Relaxed structures from a DFT study of the I2 stacking fault on (0001) in a random wurtzite Al0.833Sc0.167N alloy

They can include metastable forms and reference structures, such as a clean host or a free molecule. Learned potentials proposed many of the starting structures, and made any amorphous part.

The alloy (Al60N72Sc12), relaxed in r2SCAN:
144
Lattice="9.5503 -5.5139 0 0 11.0278 0 0 1.838 15.1409" pbc="T T T"
Sc 7.931 6.386 0.149
Al 1.614 0.858 0.24
Al 4.797 0.943 0.221
Sc 0.035 3.703 0.216
Al 3.129 9.179 0.245
Al 6.317 -1.809 0.295
Al 7.942 0.941 0.275
Al 6.385 3.63 0.284
Al 3.241 3.728 0.28
Al 1.622 6.469 0.263
Al 4.729 6.482 0.296
Al 0.018 9.127 0.264
N 1.465 0.816 2.121
N 4.892 1.005 2.084
N 3.02 9.115 2.133
N 6.497 -1.922 2.238
N 7.988 0.925 2.213
N 9.513 3.641 2.159
N 6.382 3.703 2.184
N 3.194 3.853 2.153
N 1.582 6.435 2.164
N 4.772 6.479 2.202
N 0.075 3.641 2.268
N 7.96 6.39 2.265
Sc 4.732 -0.914 2.728
Sc 3.149 1.884 2.713
Al 9.534 -3.717 2.803
Al 8.052 -0.935 2.756
Al 6.388 1.891 2.756
Al 1.612 4.644 2.799
Al 4.795 4.637 2.761
Al 7.967 4.56 2.787
Al 3.147 7.335 2.773
Al 6.393 7.273 2.811
Al 0.043 7.363 2.757
Al 1.507 10.068 2.764
N 8.138 -0.959 4.614
N 6.236 1.929 4.636
N 0.168 7.433 4.636
N 0.027 1.806 4.709
N 7.981 4.522 4.694
N 1.625 4.62 4.704
N 4.747 4.576 4.676
N 6.373 7.144 4.738
N 3.197 7.356 4.669
N 1.565 10.131 4.671
N 4.623 -0.807 4.827
N 3.12 1.883 4.774
Sc 6.405 -1.854 5.167
Sc 7.989 0.98 5.234
Al 1.597 0.902 5.31
Al 4.713 1.042 5.315
Al 0.076 3.642 5.283
Al 3.165 3.696 5.305
Al 6.339 3.713 5.282
Al 8.027 6.34 5.269
Al 1.628 6.439 5.298
Al 4.715 6.369 5.265
Al 0.04 9.192 5.286
Al 3.094 9.172 5.287
N 6.506 -1.755 7.191
N 1.644 0.884 7.21
N 4.79 1.151 7.197
N 0.012 3.654 7.209
N 3.117 3.679 7.201
N 6.377 3.74 7.208
N 4.6 6.336 7.152
N 8.13 6.326 7.167
N 1.537 6.395 7.21
N 0.03 9.145 7.186
N 3.039 9.077 7.168
N 7.968 0.987 7.309
Sc 4.738 -0.854 7.699
Sc 6.366 7.297 7.687
Al 8.017 -0.855 7.817
Al 0.07 1.804 7.785
Al 3.166 1.885 7.81
Al 6.382 1.927 7.845
Al 4.7 4.544 7.764
Al 8.039 4.542 7.767
Al 1.56 4.584 7.802
Al 3.102 7.297 7.802
Al 0.022 7.357 7.84
Al 1.574 10.087 7.799
N 7.934 -0.774 9.72
N 0.1 1.771 9.702
N 3.179 1.834 9.741
N 4.632 4.485 9.66
N 8.135 4.498 9.672
N 1.529 4.58 9.731
N 3.153 7.334 9.74
N 1.65 10.113 9.709
N 4.759 -0.86 9.801
N 6.367 1.898 9.77
N 0.052 7.349 9.77
N 6.235 7.394 9.766
Al 9.523 0.017 10.344
Al 1.612 2.746 10.337
Sc 6.377 5.408 10.286
Al 3.141 5.461 10.281
Al 1.61 8.318 10.322
Al 4.702 8.338 10.343
Al 0.079 10.993 10.321
Sc 7.956 -2.731 10.4
Al 3.182 0.03 10.365
Al 6.339 0.064 10.355
Al 4.741 2.728 10.361
Al 8.015 2.727 10.354
N 3.213 5.363 12.172
N 4.73 8.431 12.246
N 1.603 8.452 12.217
N 0.024 11.036 12.25
N 9.399 -0.082 12.278
N 6.326 0.039 12.28
N 3.174 0.071 12.293
N 1.585 2.741 12.26
N 4.788 2.736 12.308
N 7.994 2.731 12.277
N 6.505 5.395 12.334
N 7.902 -2.793 12.526
Sc 1.595 6.462 12.784
Al 6.292 -1.758 12.914
Al 1.58 0.925 12.873
Al 4.755 0.927 12.919
Al 7.888 0.921 12.886
Al 0.008 3.636 12.886
Al 3.185 3.629 12.888
Al 6.409 3.612 12.908
Al 8.006 6.345 12.925
Sc 4.825 6.448 12.867
Al 0.002 9.219 12.877
Al 3.167 9.29 12.882
N 0.137 3.612 14.734
N 6.205 -1.728 14.795
N 1.574 0.887 14.774
N 7.814 0.991 14.789
N 3.197 3.695 14.835
N 6.371 3.664 14.805
N 7.983 6.226 14.795
N 1.753 6.53 14.812
N 0.011 9.145 14.798
N 3.167 9.218 14.794
N 4.721 0.936 14.869
N 4.837 6.467 14.927

The alloy (Al60N72Sc12), relaxed in r2SCAN:
144
Lattice="9.5503 -5.5139 0 0 11.0278 0 1.5917 -0.919 15.1536" pbc="T T T"
Sc 7.931 6.383 0.149
Al 1.611 0.86 0.234
Al 4.799 0.945 0.214
Sc 0.031 3.703 0.216
Al 3.128 9.176 0.239
Al 6.322 -1.811 0.279
Al 7.946 0.942 0.268
Al 6.388 3.63 0.283
Al 9.568 3.613 0.259
Al 3.239 3.725 0.275
Al 1.623 6.466 0.262
Al 4.73 6.478 0.286
N 1.463 0.818 2.117
N 4.89 1.007 2.078
N 3.195 3.849 2.146
N 3.017 9.114 2.128
N 6.505 -1.925 2.213
N 7.991 0.925 2.208
N 9.511 3.64 2.157
N 6.382 3.7 2.183
N 1.583 6.435 2.165
N 4.774 6.478 2.189
N 9.627 -1.87 2.267
N 7.962 6.387 2.26
Sc 4.74 -0.922 2.705
Sc 3.146 1.883 2.715
Al 9.534 -3.715 2.8
Al 8.049 -0.936 2.751
Al 6.389 1.885 2.753
Al 9.592 1.85 2.76
Al 1.616 4.642 2.794
Al 4.794 4.638 2.753
Al 7.966 4.558 2.786
Al 3.153 7.334 2.767
Al 6.393 7.278 2.796
Al 1.504 10.068 2.763
N 8.131 -0.961 4.609
N 6.23 1.912 4.635
N 9.717 1.922 4.648
N 9.574 -3.698 4.703
N 1.553 -0.894 4.677
N 7.971 4.521 4.694
N 1.637 4.619 4.697
N 4.747 4.579 4.666
N 6.373 7.154 4.71
N 3.209 7.356 4.662
N 4.626 -0.823 4.795
N 3.107 1.882 4.781
Sc 6.403 -1.858 5.187
Sc 7.989 0.97 5.241
Al 8.017 6.351 5.247
Al 9.632 -1.857 5.272
Al 1.578 0.906 5.319
Al 4.695 1.017 5.296
Al 3.178 3.699 5.314
Al 6.326 3.701 5.267
Al 9.575 3.684 5.302
Al 1.644 6.438 5.282
Al 4.733 6.373 5.265
Al 3.094 9.175 5.271
N 8.12 -4.683 7.132
N 3.033 9.089 7.148
N 6.514 -1.756 7.22
N 9.587 -1.82 7.192
N 1.599 0.893 7.231
N 4.744 1.105 7.169
N 9.537 3.646 7.224
N 3.155 3.685 7.223
N 6.351 3.702 7.184
N 4.641 6.346 7.155
N 1.582 6.396 7.182
N 7.976 0.971 7.328
Sc 4.735 -0.878 7.739
Al 7.956 4.576 7.749
Al 9.579 -3.655 7.767
Al 9.614 1.822 7.805
Al 3.14 1.874 7.798
Al 6.337 1.873 7.789
Al 1.601 4.598 7.808
Al 4.738 4.564 7.803
Al 3.137 7.311 7.784
Sc 6.396 7.301 7.753
Al 1.564 10.078 7.804
Al 8.036 -0.87 7.857
N 9.504 -3.525 9.678
N 6.226 1.746 9.682
N 3.113 1.827 9.731
N 9.745 1.758 9.698
N 1.631 4.593 9.747
N 4.75 4.576 9.74
N 7.826 4.663 9.658
N 3.249 7.357 9.703
N 1.686 10.049 9.715
N 6.355 -3.631 9.834
N 4.777 -0.921 9.848
N 7.98 -0.866 9.783
Al 4.724 2.704 10.29
Sc 7.978 2.682 10.259
Al 1.547 2.775 10.324
Al 3.199 5.556 10.312
Al 6.302 5.562 10.344
Al 1.686 8.243 10.337
Sc 9.533 -5.476 10.377
Al 4.779 -2.736 10.395
Al 7.93 -2.691 10.368
Al 3.198 -0.004 10.366
Al 6.35 -0.018 10.384
Al 9.615 -0.017 10.364
N 4.791 2.603 12.181
N 3.196 5.686 12.211
N 6.333 5.651 12.245
N 4.769 -2.701 12.321
N 7.918 -2.72 12.29
N 3.169 -0.013 12.284
N 6.391 -0.015 12.33
N 9.592 -0.021 12.286
N 8.099 2.649 12.313
N 1.428 2.672 12.26
N 1.626 8.279 12.263
N 9.49 5.477 12.508
Sc 3.173 3.698 12.788
Al 7.887 -4.522 12.916
Al 3.177 -1.833 12.89
Al 6.349 -1.83 12.932
Al 9.479 -1.834 12.887
Al 1.589 0.881 12.888
Al 4.775 0.869 12.899
Al 8.008 0.865 12.912
Al 9.601 3.591 12.922
Sc 6.411 3.674 12.879
Al 1.602 6.462 12.884
Al 4.763 6.517 12.887
N 1.722 0.858 14.738
N 7.799 -4.491 14.795
N 9.41 -1.764 14.789
N 4.787 0.937 14.844
N 7.967 0.912 14.811
N 9.575 3.47 14.795
N 3.341 3.771 14.818
N 1.608 6.388 14.806
N 4.76 6.454 14.8
N 3.166 9.158 14.788
N 6.315 -1.822 14.881
N 6.429 3.704 14.937

The alloy (Al60N72Sc12), relaxed in r2SCAN:
144
Lattice="9.5503 -5.5139 0 0 11.0278 0 -1.5917 -0.919 15.1471" pbc="T T T"
Sc 7.93 6.381 0.14
Al 1.615 0.858 0.239
Al 4.795 0.948 0.219
Sc 0.033 3.702 0.207
Al 3.13 9.178 0.241
Al 6.316 -1.809 0.287
Al 7.942 0.943 0.271
Al 6.383 3.629 0.285
Al 3.241 3.728 0.283
Al 1.627 6.47 0.262
Al 4.729 6.481 0.296
Al 0.02 9.126 0.26
N 3.02 -1.914 2.128
N 1.467 0.816 2.121
N 4.889 1.008 2.084
N 6.497 -1.922 2.222
N 7.988 0.924 2.214
N 6.379 3.701 2.184
N 3.197 3.849 2.156
N 1.586 6.435 2.163
N 4.771 6.478 2.199
N -0.038 9.156 2.155
N 7.959 -4.64 2.254
N 0.078 3.64 2.26
Sc 4.735 -0.917 2.719
Al 8.051 -0.942 2.747
Sc 3.147 1.882 2.724
Al 6.394 -3.751 2.799
Al 1.506 -0.962 2.761
Al -0.02 1.795 2.795
Al 6.387 1.89 2.759
Al 1.613 4.643 2.795
Al 4.795 4.638 2.763
Al 7.965 4.56 2.783
Al 3.148 7.337 2.773
Al 0.045 7.364 2.753
N 8.138 -0.977 4.604
N 6.235 1.922 4.642
N 0.172 7.434 4.635
N 6.374 -3.875 4.717
N 1.557 -0.899 4.667
N 0.017 1.803 4.699
N 7.973 4.52 4.689
N 1.629 4.619 4.702
N 4.75 4.581 4.679
N 3.2 7.364 4.668
N 4.625 -0.81 4.816
N 3.113 1.877 4.794
Sc 6.403 -1.856 5.181
Sc 8 0.96 5.214
Al 8.014 -4.688 5.262
Al 3.091 -1.845 5.286
Al 1.573 0.896 5.306
Al 4.712 1.03 5.318
Al 0.081 3.636 5.278
Al 3.172 3.699 5.308
Al 6.336 3.707 5.284
Al 1.636 6.44 5.294
Al 4.725 6.384 5.258
Al 0.03 9.194 5.287
N 4.616 6.371 7.14
N 8.103 -4.707 7.156
N 3.028 -1.92 7.168
N 6.51 -1.749 7.21
N 1.59 0.876 7.203
N 4.788 1.136 7.206
N 0.038 3.646 7.204
N 3.14 3.681 7.208
N 6.367 3.715 7.215
N 1.561 6.398 7.204
N 0.003 9.149 7.19
N 8.01 0.93 7.283
Sc 6.377 -3.717 7.732
Sc 4.74 -0.86 7.74
Al 1.545 -0.942 7.814
Al 8.05 -0.898 7.843
Al 0.023 1.807 7.789
Al 3.125 1.858 7.757
Al 6.433 1.874 7.798
Al 8.005 4.545 7.788
Al 1.584 4.588 7.805
Al 4.712 4.589 7.76
Al 3.111 7.327 7.792
Al 0.035 7.353 7.817
N 1.592 -0.926 9.74
N 3.031 1.741 9.661
N -0.065 1.821 9.722
N 6.538 1.76 9.696
N 8.061 4.522 9.704
N 1.568 4.586 9.741
N 4.649 4.662 9.664
N 0.074 7.363 9.725
N 3.17 7.402 9.714
N 6.322 -3.552 9.809
N 8.016 -0.928 9.777
N 4.77 -0.864 9.854
Al 0.021 -0.013 10.333
Al 1.541 2.713 10.282
Sc 4.774 2.679 10.255
Al 8.046 2.72 10.334
Al 0.025 5.564 10.328
Al 3.124 5.582 10.309
Al 4.73 -2.698 10.384
Al 7.929 -2.745 10.359
Al 3.143 -0.014 10.38
Al 6.425 -0.022 10.368
Sc 6.358 5.512 10.417
Al 1.607 8.298 10.353
N 1.613 2.614 12.174
N 0.018 5.699 12.222
N 3.155 5.677 12.214
N 7.811 -2.834 12.298
N 4.719 -2.719 12.302
N -0.006 -0.015 12.259
N 3.186 -0.007 12.324
N 6.409 -0.017 12.292
N 4.908 2.653 12.312
N 7.989 2.765 12.26
N 1.597 8.342 12.283
N 6.309 5.471 12.539
Sc 0.001 3.712 12.794
Al 7.966 -4.635 12.891
Al 3.161 -1.818 12.932
Al 6.292 -1.832 12.89
Al 1.585 0.881 12.896
Al 4.816 0.867 12.904
Al 7.968 0.949 12.887
Al 6.414 3.582 12.929
Sc 3.228 3.695 12.867
Al 1.587 6.533 12.873
Al 4.703 6.512 12.92
Al -0.004 9.195 12.872
N -1.454 0.851 14.739
N 6.22 -1.764 14.792
N 1.602 0.942 14.841
N 4.778 0.911 14.805
N 7.974 0.874 14.807
N 6.39 3.462 14.797
N 0.163 3.774 14.822
N 1.581 6.461 14.788
N 4.611 6.539 14.798
N -0.014 9.157 14.774
N 3.127 -1.816 14.877
N 3.245 3.71 14.929

The alloy (Al60N72Sc12), relaxed in r2SCAN:
144
Lattice="9.5503 -5.5139 0 0 11.0278 0 1.5917 0.919 15.146" pbc="T T T"
Al 1.588 0.85 0.232
Al 4.799 0.954 0.228
Sc 0.032 3.673 0.231
Al 3.129 9.174 0.243
Al 6.334 -1.814 0.288
Al 7.94 0.938 0.279
Al 6.393 3.641 0.291
Al 9.555 3.613 0.257
Al 3.24 3.731 0.298
Sc 7.937 6.372 0.25
Al 1.624 6.46 0.264
Al 4.752 6.49 0.303
N 1.442 0.817 2.118
N 4.896 1.014 2.09
N 3.012 9.114 2.129
N 6.506 -1.93 2.232
N 7.986 0.923 2.22
N 9.497 3.646 2.161
N 6.391 3.708 2.195
N 3.199 3.854 2.172
N 1.583 6.435 2.166
N 4.781 6.488 2.214
N 9.629 -1.882 2.282
N 7.96 6.386 2.331
Sc 4.736 -0.92 2.701
Sc 3.14 1.88 2.704
Al 9.537 -3.717 2.842
Al 8.052 -0.938 2.757
Al 6.391 1.894 2.767
Al 9.59 1.85 2.755
Al 1.616 4.646 2.805
Al 4.8 4.641 2.771
Al 7.963 4.553 2.833
Al 3.146 7.338 2.774
Al 6.39 7.282 2.844
Al 1.498 10.067 2.761
N 8.138 -0.966 4.612
N 9.714 1.924 4.637
N 9.58 -3.704 4.74
N 6.237 1.928 4.65
N 7.968 4.525 4.741
N 1.633 4.627 4.708
N 4.753 4.583 4.693
N 3.193 7.362 4.669
N 1.554 10.134 4.67
N 4.615 -0.814 4.786
N 3.114 1.887 4.771
N 6.374 7.157 4.769
Sc 6.395 -1.836 5.181
Sc 7.993 0.967 5.235
Al 9.634 -1.858 5.287
Al 1.6 0.9 5.321
Al 4.703 1.023 5.294
Al 3.171 3.699 5.315
Al 6.325 3.704 5.321
Al 9.587 3.678 5.3
Al 1.626 6.446 5.299
Al 4.709 6.382 5.274
Al 8.028 6.352 5.305
Al 3.09 9.181 5.28
N 9.59 -1.835 7.197
N 6.498 -1.739 7.202
N 1.649 0.881 7.22
N 4.774 1.11 7.162
N 9.559 3.631 7.197
N 3.136 3.685 7.222
N 8.144 6.347 7.221
N 1.528 6.408 7.206
N 4.583 6.368 7.153
N 3.024 9.097 7.16
N 7.972 0.936 7.307
N 6.352 3.713 7.272
Sc 4.726 -0.871 7.745
Sc 6.358 7.314 7.684
Al 9.66 -3.66 7.777
Al 8.035 -0.901 7.845
Al 6.368 1.838 7.813
Al 9.546 1.836 7.832
Al 3.185 1.875 7.796
Al 8.021 4.546 7.781
Al 1.582 4.607 7.817
Al 4.688 4.602 7.797
Al 3.076 7.323 7.798
Al 1.553 10.083 7.814
N 9.758 -3.567 9.664
N 6.346 1.646 9.694
N 3.234 1.826 9.705
N 9.526 1.824 9.729
N 8.083 4.523 9.661
N 1.592 4.634 9.737
N 4.627 4.696 9.687
N 3.098 7.383 9.709
N 6.26 7.432 9.731
N 1.599 10.102 9.722
N 7.992 -0.96 9.756
N 4.732 -0.935 9.837
Sc 6.331 3.627 10.247
Sc 8.043 6.493 10.25
Al 6.348 -1.804 10.347
Al 9.602 -1.803 10.339
Al 1.662 0.909 10.292
Al 7.955 0.87 10.319
Al 9.592 3.638 10.325
Al 3.152 3.654 10.28
Al 1.54 6.455 10.311
Al 4.699 6.516 10.26
Al 4.76 0.875 10.372
Al 3.151 9.18 10.352
N 4.791 6.596 12.149
N 1.618 0.866 12.21
N 3.2 3.52 12.183
N 9.531 3.666 12.24
N 1.438 6.505 12.223
N 6.381 -1.795 12.273
N 9.585 -1.806 12.273
N 4.764 0.876 12.306
N 7.915 0.906 12.254
N 6.349 3.549 12.335
N 8.136 6.539 12.335
N 3.145 9.181 12.276
Al 1.608 2.687 12.792
Sc 3.173 5.524 12.772
Al 7.976 -2.678 12.881
Al 3.171 -0.03 12.862
Al 6.354 0.004 12.901
Al 9.484 0.029 12.86
Al 4.756 2.689 12.902
Al 7.969 2.722 12.873
Al 9.612 5.475 12.852
Sc 6.416 5.553 12.89
Al 1.554 8.28 12.877
Al 4.776 8.337 12.853
N 1.687 2.66 14.676
N 7.846 -2.66 14.786
N 9.424 0.071 14.785
N 7.969 2.76 14.794
N 9.572 5.334 14.753
N 3.331 5.593 14.825
N 1.598 8.224 14.807
N 4.773 8.289 14.783
N 3.163 10.983 14.774
N 6.324 0.019 14.872
N 4.768 2.771 14.864
N 6.428 5.554 14.96

The alloy (Al60N72Sc12), relaxed in r2SCAN:
144
Lattice="9.5503 -5.5139 0 0 11.0278 0 -1.5917 0.919 15.1543" pbc="T T T"
Al 1.597 0.859 0.227
Al 4.793 0.946 0.226
Sc 0.032 3.698 0.24
Al 3.131 9.168 0.248
Al 6.334 -1.821 0.271
Al 7.931 0.949 0.272
Al 6.38 3.647 0.296
Al 3.238 3.73 0.28
Sc 7.947 6.395 0.266
Al 1.622 6.465 0.265
Al 4.752 6.479 0.286
Al -0.004 9.139 0.252
N 1.449 0.821 2.115
N 4.891 1.009 2.088
N 3.015 9.112 2.132
N 6.509 -1.935 2.218
N 7.981 0.926 2.215
N 6.383 3.707 2.197
N 3.196 3.853 2.157
N 1.582 6.435 2.167
N 4.782 6.483 2.202
N -0.055 9.162 2.158
N 0.078 3.637 2.289
N 7.962 6.388 2.341
Sc 4.739 -0.924 2.7
Sc 3.141 1.883 2.708
Al 8.048 -0.936 2.756
Al -0.009 1.8 2.842
Al 6.385 1.892 2.766
Al 1.617 4.647 2.806
Al 4.794 4.639 2.768
Al 7.96 4.552 2.829
Al 3.148 7.336 2.772
Al 6.388 7.281 2.841
Al 0.038 7.365 2.752
Al 1.5 10.068 2.756
N 8.135 -0.964 4.612
N 0.164 7.435 4.636
N 1.556 -0.894 4.665
N 0.03 1.809 4.74
N 6.234 1.926 4.651
N 7.967 4.52 4.737
N 1.633 4.627 4.711
N 4.749 4.582 4.687
N 3.195 7.361 4.668
N 4.618 -0.815 4.787
N 3.113 1.888 4.772
N 6.372 7.158 4.762
Sc 6.396 -1.839 5.183
Sc 7.992 0.97 5.238
Al 1.6 0.897 5.319
Al 4.7 1.022 5.296
Al 0.083 3.655 5.287
Al 3.171 3.699 5.319
Al 6.321 3.705 5.315
Al 8.024 6.349 5.295
Al 1.629 6.447 5.301
Al 4.712 6.38 5.271
Al 0.039 9.191 5.295
Al 3.091 9.182 5.279
N 4.594 6.363 7.146
N 8.136 -4.689 7.207
N 6.503 -1.74 7.203
N 1.649 0.876 7.216
N 4.765 1.113 7.164
N 0.039 3.673 7.201
N 3.136 3.685 7.224
N 1.54 6.411 7.215
N 0.017 9.143 7.192
N 3.029 9.1 7.161
N 7.972 0.943 7.314
N 6.347 3.717 7.263
Sc 4.732 -0.868 7.744
Sc 6.362 7.312 7.69
Al 8.037 -0.898 7.845
Al 0.102 1.833 7.768
Al 3.174 1.877 7.804
Al 6.359 1.851 7.805
Al 8.022 4.537 7.768
Al 1.583 4.605 7.816
Al 4.684 4.603 7.805
Al 3.102 7.327 7.796
Al 0.004 7.353 7.834
Al 1.557 10.083 7.822
N 0.187 1.9 9.649
N 8.091 4.496 9.642
N 6.268 -3.592 9.738
N 1.607 -0.928 9.739
N 6.325 1.673 9.678
N 3.208 1.834 9.718
N 1.585 4.63 9.734
N 4.616 4.697 9.701
N -0.003 7.334 9.735
N 3.158 7.396 9.704
N 4.751 -0.921 9.835
N 7.999 -0.949 9.759
Sc 8.018 -4.58 10.258
Al 1.648 0.906 10.327
Al 7.934 0.899 10.284
Sc 6.329 3.65 10.254
Al 0.051 3.659 10.294
Al 3.134 3.66 10.311
Al 1.602 6.47 10.273
Al 4.734 6.505 10.309
Al 0.047 9.147 10.342
Al 3.175 -1.833 10.353
Al 6.361 -1.801 10.352
Al 4.743 0.891 10.359
N 7.806 0.998 12.208
N 0.023 3.517 12.193
N 3.162 3.531 12.226
N 4.919 6.531 12.23
N 1.63 6.585 12.156
N 3.182 -1.813 12.273
N 6.402 -1.801 12.291
N 1.587 0.859 12.274
N 4.722 0.912 12.281
N 6.33 3.674 12.341
N 7.975 6.384 12.338
N -0.02 9.18 12.268
Al 7.978 -2.805 12.832
Sc -0.009 5.528 12.771
Al 4.789 -2.695 12.857
Al 3.167 -0.012 12.903
Al 6.301 0.036 12.864
Al 1.585 2.677 12.87
Al 4.762 2.723 12.887
Al 7.922 2.771 12.884
Sc 3.238 5.521 12.856
Al 6.395 5.495 12.882
Al 1.597 8.323 12.869
Al -0.001 10.992 12.883
N -1.484 2.693 14.712
N 4.665 -2.675 14.768
N 6.236 0.081 14.788
N 7.966 2.718 14.817
N 1.597 2.77 14.839
N 4.763 2.768 14.804
N 6.365 5.363 14.784
N 0.147 5.602 14.822
N 1.589 8.286 14.793
N -0.012 10.984 14.791
N 3.137 0.01 14.873
N 3.241 5.547 14.936

The alloy (Al60N72Sc12), relaxed in r2SCAN:
144
Lattice="9.5503 -5.5139 0 0 11.0278 0 0 -1.838 15.1494" pbc="T T T"
Al 1.61 0.848 0.235
Al 4.803 0.953 0.224
Sc 0.029 3.676 0.229
Sc 7.94 6.38 0.242
Al 3.131 9.169 0.243
Al 6.329 -1.81 0.295
Al 7.934 0.956 0.282
Al 6.389 3.649 0.288
Al 3.237 3.727 0.29
Al 1.615 6.46 0.258
Al 4.742 6.482 0.302
Al 0.004 9.134 0.251
N 3.015 -1.915 2.129
N 1.459 0.818 2.122
N 4.897 1.013 2.087
N 6.501 -1.927 2.237
N 7.983 0.932 2.222
N 9.499 3.649 2.157
N 6.389 3.711 2.192
N 3.196 3.851 2.165
N 1.578 6.434 2.161
N 4.776 6.482 2.21
N 7.964 -4.64 2.32
N 0.076 3.634 2.28
Sc 4.733 -0.917 2.71
Sc 3.147 1.882 2.716
Al 6.389 -3.749 2.831
Al 9.543 -3.717 2.835
Al 1.502 -0.96 2.761
Al 8.049 -0.933 2.754
Al 6.389 1.898 2.769
Al 1.613 4.646 2.802
Al 4.796 4.639 2.77
Al 7.964 4.555 2.827
Al 3.144 7.335 2.769
Al 0.039 7.367 2.753
N 8.136 -0.964 4.612
N 0.165 7.436 4.634
N 6.375 -3.877 4.748
N 1.558 -0.893 4.671
N 0.031 1.807 4.733
N 6.234 1.929 4.653
N 7.971 4.524 4.734
N 1.631 4.625 4.708
N 4.752 4.581 4.692
N 3.193 7.36 4.661
N 4.616 -0.812 4.801
N 3.115 1.887 4.782
Sc 6.397 -1.85 5.175
Sc 7.993 0.97 5.236
Al 8.025 -4.673 5.295
Al 3.09 -1.853 5.28
Al 1.598 0.901 5.328
Al 4.704 1.027 5.308
Al 0.08 3.652 5.283
Al 3.17 3.701 5.318
Al 6.329 3.706 5.317
Al 1.629 6.447 5.296
Al 4.713 6.385 5.265
Al 0.039 9.189 5.294
N 4.591 6.373 7.14
N 8.137 -4.677 7.206
N 3.025 -1.945 7.158
N 6.492 -1.762 7.195
N 1.647 0.882 7.234
N 4.772 1.118 7.18
N 0.029 3.671 7.195
N 3.134 3.692 7.224
N 1.535 6.407 7.203
N 0.017 9.137 7.188
N 7.969 0.94 7.313
N 6.362 3.718 7.266
Sc 6.354 -3.726 7.718
Sc 4.724 -0.879 7.722
Al 1.561 -0.956 7.807
Al 8.017 -0.903 7.829
Al 0.095 1.845 7.789
Al 3.181 1.888 7.811
Al 6.37 1.852 7.824
Al 1.568 4.607 7.804
Al 4.698 4.609 7.78
Al 8.038 4.552 7.762
Al 0.006 7.343 7.837
Al 3.087 7.312 7.812
N 8.131 4.534 9.632
N 7.945 -0.955 9.728
N 1.622 -0.946 9.708
N 6.347 1.684 9.714
N 0.181 1.932 9.689
N 3.222 1.863 9.734
N 1.553 4.628 9.712
N 4.652 4.707 9.656
N 0.001 7.32 9.74
N 3.117 7.362 9.734
N 6.243 -3.624 9.779
N 4.727 -0.943 9.807
Sc 6.377 3.687 10.23
Sc 8.02 -4.558 10.309
Al 9.541 -1.794 10.304
Al 1.662 0.884 10.275
Al 4.756 0.867 10.342
Al 7.958 0.872 10.305
Al 3.151 3.735 10.251
Al 1.568 6.426 10.341
Al 4.692 6.478 10.339
Al 0.069 9.138 10.314
Al 3.167 -1.863 10.358
Al 6.323 -1.819 10.351
N 3.213 3.835 12.138
N 9.4 -1.764 12.222
N 1.623 0.757 12.18
N 7.933 0.915 12.229
N 0.027 9.139 12.227
N 3.17 -1.896 12.295
N 6.326 -1.842 12.282
N 4.761 0.794 12.254
N 6.531 3.791 12.318
N 1.561 6.426 12.266
N 4.766 6.468 12.268
N 8.004 -4.559 12.411
Al 0.039 -0.073 12.829
Al 8.011 2.723 12.845
Sc 1.586 2.763 12.765
Al 4.76 -2.757 12.902
Al 7.894 -2.709 12.901
Al 3.182 -0.075 12.878
Al 6.371 -0.022 12.864
Al 9.508 0.017 12.867
Sc 4.823 2.783 12.877
Al 3.177 5.571 12.858
Al 6.369 5.592 12.904
Al 1.583 8.238 12.868
N 0.12 -0.101 14.705
N 7.976 2.584 14.749
N 7.827 -2.667 14.819
N 3.193 0.014 14.843
N 6.369 0.018 14.786
N 1.735 2.835 14.818
N 0.002 5.476 14.801
N 3.174 5.527 14.785
N 6.238 5.61 14.804
N 1.576 8.225 14.777
N 4.73 -2.74 14.873
N 4.831 2.793 14.949
